Relaxed structures from a DFT study of these cases:
- a Si vacancy near the interface of nitrided SiO2 on 4H-SiC(11-20)
- a Si vacancy with added 4 H near the interface of nitrided SiO2 on 4H-SiC(11-20)

They can include metastable forms and reference structures, such as a clean host or a free molecule. Learned potentials proposed many of the starting structures, and made any amorphous part.

A periodic cell (C68H4N12O60Si106, charge -1, net moment 1 μB), relaxed in HSE06:
250
Lattice="10.6618 0 0 0 10.0772 0 0.2082 1.0451 27.3764" pbc="T T T"
Si 2.63 0.165 0.618
C 2.718 2.127 0.581
Si 8.009 0.402 0.744
Si 0.945 2.879 0.659
Si 9.948 5.384 0.698
Si 6.196 7.813 0.73
C 6.298 9.687 0.718
Si 6.258 2.85 0.806
Si 4.587 5.281 0.802
Si 0.936 7.839 0.788
N 7.842 2.149 0.93
N 0.87 4.64 0.869
N 6.207 4.6 0.916
N 4.626 7.032 0.923
N 10.012 7.132 0.915
N 1.003 9.601 0.867
C 0.034 2.124 2.145
C 8.93 4.664 2.134
C 3.615 9.654 2.138
Si 0.072 0.234 2.187
Si 5.372 0.259 2.216
Si 3.576 2.74 2.219
Si 8.905 2.773 2.194
C 3.577 4.637 2.234
Si 1.813 5.269 2.219
Si 7.16 5.28 2.215
C 1.875 7.149 2.23
C 7.205 7.167 2.163
Si 3.646 7.747 2.223
Si 8.98 7.794 2.196
C 8.959 9.697 2.166
C 5.339 2.141 2.26
Si 2.714 0.214 3.721
Si 8.064 0.245 3.746
C 2.685 2.113 3.735
Si 0.911 2.748 3.735
Si 9.817 5.279 3.738
Si 6.296 7.794 3.743
C 0.934 9.683 3.748
C 6.282 9.687 3.735
C 8.057 2.147 3.76
Si 6.266 2.763 3.776
C 0.929 4.641 3.756
C 6.28 4.657 3.768
Si 4.49 5.27 3.775
C 4.516 7.171 3.773
C 9.828 7.18 3.757
Si 0.954 7.79 3.764
Si 0.054 0.236 5.292
Si 5.388 0.236 5.28
C 0.042 2.129 5.279
C 5.374 2.131 5.292
Si 3.593 2.747 5.284
Si 8.932 2.758 5.301
C 3.599 4.637 5.293
C 8.934 4.647 5.278
Si 1.822 5.269 5.294
Si 7.16 5.28 5.301
C 1.838 7.166 5.288
C 7.173 7.173 5.276
Si 3.616 7.793 5.297
Si 8.946 7.796 5.295
C 3.609 9.682 5.265
C 8.94 9.685 5.282
C 2.708 2.129 6.819
C 8.041 2.133 6.83
Si 0.933 2.753 6.823
Si 6.264 2.758 6.83
C 0.936 4.641 6.822
C 6.27 4.647 6.827
Si 4.494 5.273 6.831
Si 9.825 5.277 6.826
C 4.501 7.169 6.822
C 9.832 7.171 6.821
Si 0.945 7.792 6.825
Si 6.275 7.795 6.814
C 0.941 9.682 6.826
C 6.272 9.683 6.809
Si 2.716 10.313 6.818
Si 8.049 10.316 6.827
C 5.374 2.13 8.349
C 1.839 7.168 8.341
C 7.164 7.174 8.335
C 3.605 9.684 8.35
Si 5.383 10.315 8.348
C 10.706 2.129 8.353
Si 3.599 2.755 8.366
Si 8.929 2.754 8.376
C 3.603 4.644 8.355
C 8.934 4.643 8.356
Si 1.827 5.273 8.361
Si 7.16 5.28 8.368
Si 3.612 7.794 8.36
Si 8.94 7.791 8.363
C 8.938 9.682 8.358
Si 10.712 10.313 8.374
C 2.704 2.13 9.899
C 8.038 2.127 9.908
Si 0.927 2.75 9.9
Si 6.261 2.762 9.887
C 0.935 4.638 9.885
C 6.271 4.641 9.887
Si 4.502 5.274 9.895
Si 9.819 5.271 9.906
C 4.507 7.172 9.884
C 9.842 7.166 9.877
Si 0.948 7.79 9.878
Si 6.273 7.803 9.888
C 0.942 9.68 9.91
C 6.273 9.686 9.871
Si 2.714 10.315 9.899
Si 8.052 10.31 9.909
C 7.279 7.098 11.256
C 10.706 2.118 11.428
C 5.369 2.165 11.405
Si 3.587 2.767 11.444
C 3.616 4.647 11.414
C 8.931 4.622 11.441
Si 1.837 5.268 11.416
Si 7.154 5.265 11.448
C 1.844 7.174 11.381
Si 3.623 7.805 11.418
Si 8.981 7.793 11.449
C 3.605 9.699 11.431
C 8.945 9.682 11.439
Si 5.38 10.339 11.386
Si 8.922 2.736 11.467
Si 10.72 10.3 11.475
C 9.915 7.163 12.94
C 6.285 9.941 12.923
C 2.67 2.143 13.021
C 8.028 2.125 13.037
Si 0.894 2.717 12.997
Si 6.253 2.777 12.977
C 0.941 4.622 12.953
C 6.274 4.667 13.005
Si 4.496 5.278 12.976
Si 9.848 5.281 12.956
C 4.373 7.122 12.972
Si 1.005 7.782 12.952
Si 2.712 10.337 12.988
Si 8.092 10.273 13.023
C 0.964 9.671 13.063
N 2.039 7.106 14.21
N 10.589 1.99 14.301
N 5.215 2.183 14.264
N 3.499 4.621 14.289
N 9.032 9.566 14.342
Si 1.902 5.369 14.38
N 7.403 7.101 14.375
Si 8.917 7.772 14.441
Si 5.34 10.504 14.38
Si 9.015 2.771 14.526
Si 3.638 2.887 14.455
C 9.033 4.652 14.538
Si 7.269 5.447 14.457
Si 3.616 7.843 14.477
C 3.659 9.704 14.47
Si 10.601 10.318 14.548
H 3.133 10.059 15.365
O 6.331 10.152 15.593
O 0.967 5.127 15.707
O 9.811 7.132 15.71
H 8.447 2.258 15.792
O 6.472 4.846 15.765
Si 10.029 5.517 15.877
O 4.155 7.336 15.918
O 3.132 2.528 15.984
O 0.463 9.918 16.077
O 4.173 4.674 17.111
Si 5.765 5.021 17.172
Si 6.407 10.004 17.16
Si 3.346 3.324 17.391
O 9.589 5.082 17.386
Si 4.667 7.571 17.42
O 5.171 9.089 17.641
O 7.793 9.34 17.589
O 5.865 6.534 17.724
Si 0.555 9.966 17.701
O 6.423 1.382 17.815
O 0.453 1.431 18.142
O 1.927 3.586 18.093
O 6.414 3.987 18.233
O 1.963 9.386 18.256
O 4.228 2.496 18.484
O 3.479 7.315 18.491
O 10.093 9.172 18.576
Si 5.832 2.564 18.701
Si 0.966 2.671 19.01
Si 9.898 5.028 18.957
Si 8.541 9.298 19.005
O 0.465 6.026 19.33
Si 2.766 8.485 19.334
O 10.329 3.537 19.416
O 7.919 8.039 19.804
O 8.645 5.502 19.883
O 8.266 10.596 19.951
O 3.936 9.323 20.068
O 6.299 2.346 20.222
O 1.81 2.193 20.303
O 1.814 7.887 20.507
Si 0.682 6.773 20.745
Si 8.457 6.864 20.752
Si 7.202 1.223 20.951
O 9.922 7.387 21.236
Si 4.561 9.792 21.47
O 6.141 10.17 21.455
O 3.739 1.044 21.849
Si 2.353 1.847 21.761
O 1.048 5.709 21.919
O 7.485 6.621 22.016
O 8.05 1.98 22.113
O 1.18 0.988 22.489
O 4.317 8.603 22.538
O 2.667 3.168 22.65
O 9.682 4.126 22.668
O 7.006 4.232 22.946
Si 8.323 3.284 23.037
Si 0.187 5.161 23.176
Si 6.854 5.813 23.279
O 5.319 6.326 23.544
Si 4.943 7.898 23.84
O 10.197 6.371 23.997
O 6.394 8.541 24.075
Si 1.023 10.854 24.081
Si 2.323 3.395 24.21
O 1.206 4.541 24.256
O 1.899 9.595 24.541
O 10.137 10.737 24.453
O 8.57 2.785 24.565
O 7.702 6 24.657
O 1.654 2.064 24.833
O 7.563 10.523 25.029
O 3.6 3.75 25.113
Si 9.104 6.666 25.126
O 4 8.233 25.127
O 8.888 8.264 25.066
Si 8.889 1.341 25.203
Si 7.433 8.936 25.215
Si 2.845 9.176 25.779
Si 4.041 3.993 26.645
O 9.535 6.131 26.592
O 6.906 8.407 26.638
O 3.386 10.49 26.628
O 9.156 1.335 26.789
H 0.417 3.617 26.796
O 1.887 8.373 26.805
O 5.59 3.473 26.852
O 4.113 5.618 26.868
H 5.968 11.077 27.204

A periodic cell (C68H4N12O60Si106, charge -1, net moment 3 μB), relaxed in HSE06:
250
Lattice="10.6618 0 0 0 10.0772 0 0.2082 1.0451 27.3764" pbc="T T T"
Si 2.633 0.167 0.618
C 2.721 2.129 0.581
Si 8.012 0.404 0.744
Si 0.947 2.881 0.658
Si 9.951 5.386 0.697
Si 6.198 7.814 0.73
C 6.301 9.689 0.717
Si 6.261 2.851 0.805
Si 4.59 5.282 0.801
Si 0.939 7.84 0.788
N 7.845 2.15 0.929
N 0.873 4.641 0.868
N 6.21 4.602 0.915
N 4.628 7.033 0.923
N 10.015 7.134 0.914
N 1.006 9.602 0.867
C 0.037 2.125 2.144
C 8.932 4.666 2.133
C 3.618 9.656 2.138
Si 0.075 0.236 2.186
Si 5.374 0.261 2.215
Si 3.578 2.742 2.219
Si 8.907 2.775 2.193
C 3.579 4.639 2.233
Si 1.816 5.27 2.219
Si 7.163 5.281 2.214
C 1.878 7.15 2.229
C 7.208 7.168 2.162
Si 3.648 7.749 2.222
Si 8.983 7.796 2.195
C 8.962 9.698 2.165
C 5.341 2.143 2.259
Si 2.717 0.215 3.721
Si 8.068 0.246 3.745
C 2.688 2.114 3.734
Si 0.914 2.749 3.734
Si 9.82 5.281 3.737
Si 6.299 7.795 3.742
C 0.937 9.684 3.747
C 6.285 9.688 3.735
C 8.06 2.148 3.759
Si 6.268 2.765 3.776
C 0.932 4.642 3.755
C 6.283 4.658 3.767
Si 4.494 5.272 3.774
C 4.519 7.172 3.773
C 9.832 7.182 3.756
Si 0.957 7.791 3.764
Si 0.057 0.237 5.292
Si 5.392 0.237 5.279
C 0.045 2.13 5.278
C 5.377 2.132 5.291
Si 3.596 2.748 5.284
Si 8.935 2.759 5.3
C 3.602 4.638 5.293
C 8.937 4.649 5.276
Si 1.825 5.271 5.294
Si 7.163 5.281 5.3
C 1.842 7.168 5.288
C 7.177 7.174 5.275
Si 3.619 7.794 5.297
Si 8.95 7.797 5.294
C 3.612 9.683 5.265
C 8.943 9.686 5.28
C 2.712 2.13 6.818
C 8.044 2.135 6.829
Si 0.936 2.754 6.823
Si 6.267 2.759 6.829
C 0.939 4.643 6.822
C 6.273 4.648 6.826
Si 4.497 5.274 6.831
Si 9.828 5.278 6.825
C 4.505 7.17 6.823
C 9.836 7.172 6.819
Si 0.949 7.793 6.824
Si 6.279 7.797 6.814
C 0.945 9.683 6.825
C 6.276 9.685 6.808
Si 2.719 10.314 6.818
Si 8.052 10.317 6.826
C 5.377 2.131 8.348
C 1.845 7.169 8.341
C 7.168 7.175 8.335
C 3.609 9.684 8.35
Si 5.386 10.316 8.347
C 10.708 2.13 8.352
Si 3.602 2.756 8.365
Si 8.932 2.756 8.374
C 3.606 4.645 8.355
C 8.937 4.645 8.355
Si 1.83 5.274 8.361
Si 7.163 5.282 8.367
Si 3.617 7.794 8.362
Si 8.944 7.793 8.362
C 8.941 9.684 8.356
Si 10.716 10.314 8.373
C 2.707 2.13 9.898
C 8.04 2.129 9.906
Si 0.93 2.751 9.899
Si 6.264 2.764 9.886
C 0.937 4.639 9.884
C 6.273 4.642 9.886
Si 4.503 5.275 9.896
Si 9.822 5.274 9.903
C 4.511 7.173 9.889
C 9.85 7.168 9.872
Si 0.954 7.791 9.878
Si 6.278 7.805 9.89
C 0.947 9.681 9.909
C 6.276 9.688 9.87
Si 2.718 10.314 9.9
Si 8.056 10.312 9.906
C 7.292 7.1 11.252
C 10.709 2.12 11.427
C 5.37 2.165 11.402
Si 3.588 2.766 11.443
C 3.614 4.645 11.414
C 8.933 4.624 11.438
Si 1.837 5.269 11.416
Si 7.157 5.269 11.444
C 1.845 7.175 11.383
Si 3.626 7.802 11.425
Si 8.988 7.795 11.439
C 3.609 9.697 11.433
C 8.949 9.685 11.435
Si 5.384 10.34 11.386
Si 8.925 2.74 11.463
Si 10.724 10.302 11.472
C 9.915 7.166 12.936
C 6.293 9.95 12.921
C 2.67 2.142 13.021
C 8.031 2.132 13.033
Si 0.894 2.719 12.996
Si 6.252 2.777 12.973
C 0.938 4.624 12.953
C 6.269 4.667 12.999
Si 4.486 5.276 12.98
Si 9.846 5.284 12.952
C 4.358 7.11 12.984
Si 1.004 7.784 12.954
Si 2.714 10.336 12.988
Si 8.095 10.281 13.016
C 0.965 9.673 13.063
N 2.024 7.11 14.222
N 10.587 1.994 14.3
N 5.215 2.184 14.262
N 3.49 4.618 14.293
N 7.39 7.108 14.348
N 9.031 9.571 14.337
Si 1.894 5.371 14.383
Si 7.257 5.448 14.443
Si 8.911 7.781 14.425
Si 5.344 10.504 14.377
Si 9.011 2.776 14.522
Si 3.636 2.885 14.456
C 9.024 4.659 14.533
Si 3.607 7.839 14.48
C 3.662 9.702 14.469
Si 10.601 10.321 14.546
H 3.14 10.06 15.365
O 6.33 10.152 15.594
O 0.952 5.132 15.707
O 9.78 7.135 15.706
H 8.442 2.264 15.788
O 6.465 4.863 15.76
Si 10.015 5.521 15.875
O 4.145 7.336 15.924
O 3.135 2.523 15.986
O 0.458 9.92 16.076
O 4.17 4.675 17.11
Si 5.761 5.027 17.17
Si 6.402 10.005 17.161
Si 3.345 3.324 17.392
O 9.578 5.09 17.386
Si 4.661 7.574 17.424
O 5.166 9.092 17.642
O 7.788 9.34 17.591
O 5.86 6.537 17.726
Si 0.552 9.968 17.7
O 6.421 1.383 17.815
O 0.448 1.433 18.142
O 1.925 3.586 18.091
O 6.415 3.989 18.223
O 1.959 9.388 18.256
O 4.228 2.501 18.487
O 3.475 7.317 18.497
O 10.09 9.173 18.575
Si 5.833 2.569 18.7
Si 0.963 2.674 19.009
Si 9.893 5.032 18.956
Si 8.538 9.3 19.006
O 0.46 6.031 19.328
Si 2.761 8.489 19.337
O 10.326 3.542 19.413
O 7.916 8.042 19.806
O 8.641 5.504 19.885
O 8.266 10.599 19.95
O 3.931 9.329 20.069
O 6.303 2.355 20.22
O 1.807 2.197 20.302
O 1.809 7.892 20.509
Si 0.678 6.776 20.745
Si 8.454 6.867 20.753
Si 7.202 1.228 20.949
O 9.919 7.389 21.237
Si 4.559 9.798 21.469
O 6.138 10.177 21.452
O 3.738 1.049 21.85
Si 2.352 1.851 21.761
O 1.046 5.711 21.917
O 7.482 6.624 22.017
O 8.05 1.983 22.113
O 1.179 0.991 22.489
O 4.318 8.607 22.537
O 2.664 3.172 22.649
O 9.682 4.128 22.668
O 7.005 4.234 22.948
Si 8.323 3.287 23.038
Si 0.187 5.163 23.176
Si 6.853 5.815 23.281
O 5.318 6.329 23.544
Si 4.944 7.901 23.839
O 10.196 6.374 23.996
O 6.396 8.543 24.073
Si 1.023 10.857 24.081
Si 2.322 3.398 24.21
O 1.207 4.545 24.256
O 1.9 9.598 24.54
O 10.137 10.739 24.452
O 8.571 2.787 24.566
O 7.701 6.003 24.658
O 1.653 2.067 24.832
O 7.563 10.525 25.029
O 3.6 3.753 25.113
Si 9.105 6.669 25.126
O 4.001 8.237 25.126
O 8.888 8.266 25.066
Si 8.89 1.343 25.203
Si 7.433 8.939 25.215
Si 2.846 9.18 25.779
Si 4.043 3.995 26.644
O 9.537 6.133 26.591
O 6.907 8.408 26.637
O 3.388 10.493 26.627
O 9.158 1.336 26.788
H 0.42 3.619 26.796
O 1.889 8.375 26.804
O 5.592 3.475 26.851
O 4.115 5.62 26.867
H 5.971 11.079 27.203

A periodic cell (C68H4N12O60Si106, charge -2, net moment 2 μB), relaxed in HSE06:
250
Lattice="10.6618 0 0 0 10.0772 0 0.2082 1.0451 27.3764" pbc="T T T"
Si 2.631 0.17 0.62
C 2.719 2.133 0.58
Si 8.009 0.409 0.746
Si 0.945 2.885 0.661
Si 9.948 5.39 0.701
Si 6.197 7.818 0.732
C 6.298 9.693 0.715
Si 6.258 2.855 0.807
Si 4.587 5.286 0.804
Si 0.937 7.843 0.79
N 7.843 2.155 0.926
N 0.871 4.646 0.866
N 6.208 4.607 0.913
N 4.626 7.038 0.919
N 10.012 7.138 0.911
N 1.003 9.606 0.863
C 0.034 2.129 2.142
C 8.93 4.67 2.132
C 3.616 9.66 2.135
Si 0.073 0.24 2.188
Si 5.372 0.265 2.217
Si 3.576 2.746 2.222
Si 8.904 2.779 2.195
C 3.577 4.643 2.232
Si 1.813 5.274 2.222
Si 7.16 5.286 2.217
C 1.876 7.155 2.228
C 7.206 7.173 2.159
Si 3.647 7.753 2.224
Si 8.98 7.8 2.197
C 8.96 9.703 2.163
C 5.339 2.147 2.258
Si 2.714 0.221 3.725
Si 8.065 0.251 3.749
C 2.685 2.119 3.732
Si 0.911 2.754 3.738
Si 9.817 5.286 3.742
Si 6.297 7.801 3.745
C 0.934 9.689 3.745
C 6.283 9.694 3.732
C 8.057 2.154 3.757
Si 6.265 2.77 3.779
C 0.929 4.647 3.754
C 6.281 4.664 3.766
Si 4.491 5.277 3.778
C 4.516 7.177 3.77
C 9.829 7.187 3.754
Si 0.955 7.796 3.767
Si 0.054 0.242 5.296
Si 5.389 0.243 5.283
C 0.042 2.136 5.276
C 5.374 2.138 5.288
Si 3.593 2.754 5.288
Si 8.932 2.764 5.305
C 3.599 4.644 5.292
C 8.934 4.654 5.276
Si 1.822 5.276 5.299
Si 7.16 5.287 5.306
C 1.839 7.173 5.286
C 7.174 7.18 5.27
Si 3.617 7.799 5.301
Si 8.947 7.803 5.299
C 3.61 9.689 5.262
C 8.941 9.692 5.278
C 2.708 2.136 6.815
C 8.041 2.14 6.827
Si 0.933 2.76 6.828
Si 6.264 2.766 6.834
C 0.936 4.648 6.821
C 6.271 4.655 6.826
Si 4.495 5.281 6.837
Si 9.825 5.284 6.832
C 4.502 7.176 6.818
C 9.832 7.178 6.818
Si 0.946 7.799 6.83
Si 6.277 7.803 6.818
C 0.942 9.688 6.822
C 6.272 9.691 6.804
Si 2.717 10.319 6.823
Si 8.048 10.322 6.832
C 5.374 2.139 8.343
C 10.705 2.135 8.35
C 1.841 7.175 8.339
C 7.162 7.184 8.328
C 3.607 9.691 8.345
Si 3.601 2.762 8.37
Si 8.928 2.761 8.382
C 3.604 4.651 8.354
C 8.934 4.651 8.355
Si 1.828 5.281 8.367
Si 7.16 5.293 8.377
Si 3.615 7.8 8.367
Si 8.937 7.798 8.37
C 8.939 9.689 8.353
Si 5.385 10.323 8.355
Si 10.712 10.318 8.379
C 2.704 2.136 9.893
C 8.038 2.134 9.905
Si 0.929 2.756 9.903
Si 6.259 2.771 9.893
C 0.935 4.643 9.884
C 6.273 4.651 9.889
Si 4.504 5.284 9.902
Si 9.817 5.281 9.913
C 4.508 7.179 9.882
C 9.844 7.174 9.875
Si 0.948 7.796 9.885
Si 6.28 7.812 9.905
C 0.944 9.686 9.905
C 6.274 9.695 9.862
Si 2.718 10.319 9.906
Si 8.049 10.315 9.913
C 7.268 7.116 11.266
C 10.707 2.122 11.423
C 5.367 2.166 11.391
Si 3.597 2.77 11.441
C 8.928 4.627 11.439
C 3.618 4.652 11.414
Si 1.842 5.275 11.42
C 1.843 7.178 11.381
Si 3.634 7.809 11.434
Si 8.961 7.799 11.45
C 3.606 9.704 11.425
C 8.946 9.687 11.432
Si 5.405 10.327 11.417
Si 8.92 2.74 11.473
Si 7.15 5.289 11.462
Si 10.713 10.302 11.474
C 9.898 7.162 12.942
C 6.283 9.839 12.9
C 2.67 2.141 13.012
C 8.038 2.121 13.034
Si 0.898 2.716 12.993
Si 6.256 2.76 12.972
C 0.941 4.622 12.95
C 6.282 4.658 13.015
Si 4.508 5.29 12.98
Si 9.846 5.281 12.955
C 4.387 7.123 12.968
Si 0.994 7.776 12.956
Si 2.712 10.332 12.981
Si 8.042 10.255 13.012
C 0.959 9.667 13.056
N 5.214 2.157 14.247
N 2.019 7.103 14.221
N 10.596 1.982 14.296
N 3.504 4.614 14.287
N 9.021 9.559 14.338
Si 5.36 10.452 14.315
Si 3.652 2.874 14.439
Si 1.908 5.365 14.377
Si 9.021 2.761 14.514
C 9.046 4.638 14.54
Si 7.278 5.423 14.485
N 7.418 7.064 14.502
Si 3.61 7.836 14.451
Si 8.909 7.762 14.463
C 3.654 9.696 14.459
Si 10.586 10.309 14.53
H 3.139 10.063 15.354
O 6.321 10.166 15.583
O 0.98 5.1 15.71
O 9.863 7.13 15.708
H 8.459 2.249 15.785
O 6.478 4.771 15.779
Si 10.046 5.512 15.865
O 4.141 7.329 15.908
O 3.133 2.52 15.974
O 0.451 9.919 16.073
O 4.168 4.665 17.122
Si 6.402 10.001 17.137
Si 5.764 5 17.169
Si 3.342 3.311 17.375
O 9.597 5.08 17.382
Si 4.672 7.561 17.396
O 5.18 9.075 17.638
O 7.793 9.343 17.58
O 5.866 6.519 17.707
Si 0.55 9.956 17.687
O 6.422 1.365 17.831
O 1.925 3.574 18.09
O 0.448 1.417 18.156
O 6.398 3.982 18.261
O 1.957 9.378 18.252
O 4.215 2.479 18.479
O 3.491 7.31 18.488
O 10.092 9.165 18.578
Si 5.818 2.551 18.7
Si 9.904 5.023 18.946
Si 0.966 2.664 19.004
Si 8.537 9.297 18.991
O 0.472 6.02 19.328
Si 2.771 8.479 19.319
O 10.333 3.535 19.421
O 7.919 8.038 19.801
O 8.654 5.499 19.883
O 8.264 10.589 19.952
O 3.932 9.325 20.065
O 6.278 2.332 20.229
O 1.81 2.195 20.306
O 1.824 7.881 20.502
Si 0.688 6.773 20.737
Si 8.464 6.864 20.742
Si 7.196 1.215 20.943
O 9.928 7.386 21.232
Si 4.559 9.788 21.464
O 6.14 10.16 21.463
Si 2.356 1.847 21.759
O 3.738 1.038 21.855
O 1.052 5.712 21.919
O 7.493 6.622 22.012
O 8.045 1.979 22.107
O 1.18 0.992 22.492
O 4.314 8.599 22.536
O 2.672 3.165 22.652
O 9.681 4.127 22.664
O 7.006 4.234 22.942
Si 8.322 3.283 23.028
Si 0.186 5.162 23.17
Si 6.859 5.816 23.273
O 5.323 6.328 23.54
Si 4.943 7.899 23.837
O 10.197 6.37 23.996
O 6.393 8.543 24.074
Si 1.026 10.857 24.083
Si 2.324 3.396 24.21
O 1.203 4.538 24.251
O 1.901 9.597 24.54
O 10.139 10.74 24.455
O 8.57 2.785 24.557
O 7.703 6.001 24.654
O 1.657 2.066 24.836
O 7.565 10.524 25.021
O 3.599 3.758 25.114
Si 9.105 6.667 25.125
O 4 8.235 25.124
O 8.887 8.265 25.06
Si 8.889 1.345 25.201
Si 7.432 8.939 25.213
Si 2.847 9.18 25.781
Si 4.04 3.999 26.648
O 9.537 6.136 26.59
O 6.906 8.413 26.636
O 3.387 10.495 26.625
O 9.152 1.341 26.785
O 5.591 3.48 26.849
H 0.42 3.625 26.795
O 1.886 8.377 26.804
O 4.114 5.624 26.866
H 5.968 11.084 27.202
